Relaxed structures: F-43m BN(110) on Fm-3m RbH(110)

3 cells of BN(110) on 1 of RbH(110), with [1-1-2] along [1-10]; the film is strained by −4.7% and −4.7% in the plane and +1.0% along its normal. The learned potential PET-MAD placed the film on the substrate, for up to three pairs of terminations. DFT then relaxed up to 6 Å on each side of the interface, with the rest of the substrate held and the rest of the film rigid, and the same atoms of each slab alone.

The interface (33 B, 9 H, 33 N and 9 Rb atoms), relaxed in r2SCAN+rVV10:
84
Lattice="4.2148 0 0 0 5.9607 0 0 0 46.08" pbc="T T F"
Rb 4.213 5.96 6.802
H 0.003 2.979 6.975
H 2.1 5.958 8.78
Rb 2.116 2.987 8.896
H 4.214 2.976 11.05
Rb 4.199 5.96 10.976
H 2.107 0 13.091
Rb 2.107 2.98 13.091
Rb 0 0 15.199
H 0 2.98 15.199
H 2.107 0 17.306
Rb 2.107 2.98 17.306
Rb 4.19 0.021 19.465
H 0.027 3 19.841
H 2.029 0.001 21.455
Rb 2.302 3.19 22.308
Rb 4.133 0.347 23.17
H 0.687 2.563 24.293
N 2.958 2.433 25.348
B 0.123 2.96 25.33
N 1.584 0.427 25.366
N 0.151 4.451 25.354
B 1.411 5.012 25.644
B 2.805 1.077 25.661
N 3.66 0.459 26.706
B 0.842 0.972 26.688
N 0.85 2.446 26.674
B 2.258 2.925 26.652
N 2.262 4.418 26.696
B 3.668 4.918 26.658
N 1.55 0.456 27.995
B 2.961 0.954 28.022
N 2.957 2.444 27.991
B 0.158 2.933 27.975
N 0.146 4.431 27.988
B 1.558 4.918 28.014
N 3.66 0.456 29.287
B 0.861 0.945 29.287
N 0.85 2.443 29.287
B 2.266 2.932 29.287
N 2.255 4.43 29.287
B 3.671 4.919 29.287
N 1.553 0.456 30.576
B 2.968 0.945 30.575
N 2.958 2.443 30.576
B 0.158 2.932 30.575
N 0.148 4.43 30.576
B 1.563 4.919 30.575
N 3.66 0.456 31.864
B 0.861 0.945 31.864
N 0.85 2.443 31.864
B 2.266 2.932 31.864
N 2.255 4.43 31.864
B 3.671 4.919 31.864
N 1.553 0.456 33.153
B 2.968 0.945 33.153
N 2.958 2.443 33.153
B 0.158 2.932 33.153
N 0.148 4.43 33.153
B 1.563 4.919 33.153
N 3.66 0.456 34.442
B 0.861 0.945 34.442
N 0.85 2.443 34.442
B 2.266 2.932 34.442
N 2.255 4.43 34.442
B 3.671 4.919 34.442
N 1.552 0.457 35.734
B 2.968 0.946 35.712
N 2.957 2.444 35.734
B 0.158 2.933 35.712
N 0.147 4.431 35.734
B 1.563 4.92 35.712
N 3.668 0.451 37.033
N 0.858 2.438 37.033
N 2.263 4.424 37.033
B 0.859 0.947 37.058
B 2.264 2.934 37.058
B 3.669 4.921 37.058
B 2.816 1.053 38.114
B 0.006 3.04 38.114
B 1.411 5.027 38.114
N 1.566 0.447 38.363
N 2.971 2.434 38.363
N 0.161 4.421 38.363

The strained slab of F-43m BN(110) alone (33 B and 33 N atoms), relaxed in r2SCAN+rVV10:
66
Lattice="4.2148 0 0 0 5.9607 0 0 0 26.88" pbc="T T F"
N 1.555 0.49 6.937
N 2.96 2.477 6.937
N 0.15 4.464 6.936
B 2.812 1.091 7.172
B 0.002 3.079 7.172
B 1.407 5.065 7.172
B 0.841 0.995 8.232
B 2.246 2.982 8.232
B 3.651 4.969 8.232
N 3.652 0.498 8.263
N 0.842 2.485 8.263
N 2.247 4.471 8.263
N 1.539 0.502 9.567
B 2.952 0.993 9.583
N 2.943 2.489 9.567
B 0.142 2.979 9.583
N 0.133 4.475 9.567
B 1.547 4.966 9.583
N 3.649 0.499 10.862
B 0.85 0.988 10.862
N 0.839 2.486 10.862
B 2.255 2.975 10.862
N 2.244 4.473 10.862
B 3.66 4.962 10.862
N 1.542 0.499 12.151
B 2.957 0.988 12.151
N 2.947 2.486 12.151
B 0.147 2.975 12.151
N 0.137 4.473 12.151
B 1.553 4.962 12.151
N 3.649 0.499 13.44
B 0.85 0.988 13.44
N 0.839 2.486 13.44
B 2.255 2.975 13.44
N 2.244 4.473 13.44
B 3.66 4.962 13.44
N 1.542 0.499 14.729
B 2.957 0.988 14.729
N 2.947 2.486 14.729
B 0.147 2.975 14.729
N 0.137 4.473 14.729
B 1.553 4.962 14.729
N 3.649 0.499 16.018
B 0.85 0.988 16.017
N 0.839 2.486 16.018
B 2.255 2.975 16.017
N 2.244 4.473 16.018
B 3.66 4.962 16.017
N 1.541 0.5 17.309
B 2.957 0.99 17.287
N 2.946 2.487 17.309
B 0.147 2.976 17.287
N 0.136 4.474 17.309
B 1.552 4.963 17.287
N 3.657 0.494 18.608
B 0.848 0.991 18.633
N 0.847 2.481 18.608
B 2.253 2.978 18.633
N 2.252 4.468 18.608
B 3.658 4.964 18.633
B 2.805 1.097 19.689
B 4.21 3.084 19.689
B 1.4 5.071 19.689
N 1.555 0.491 19.938
N 2.96 2.478 19.938
N 0.15 4.465 19.938
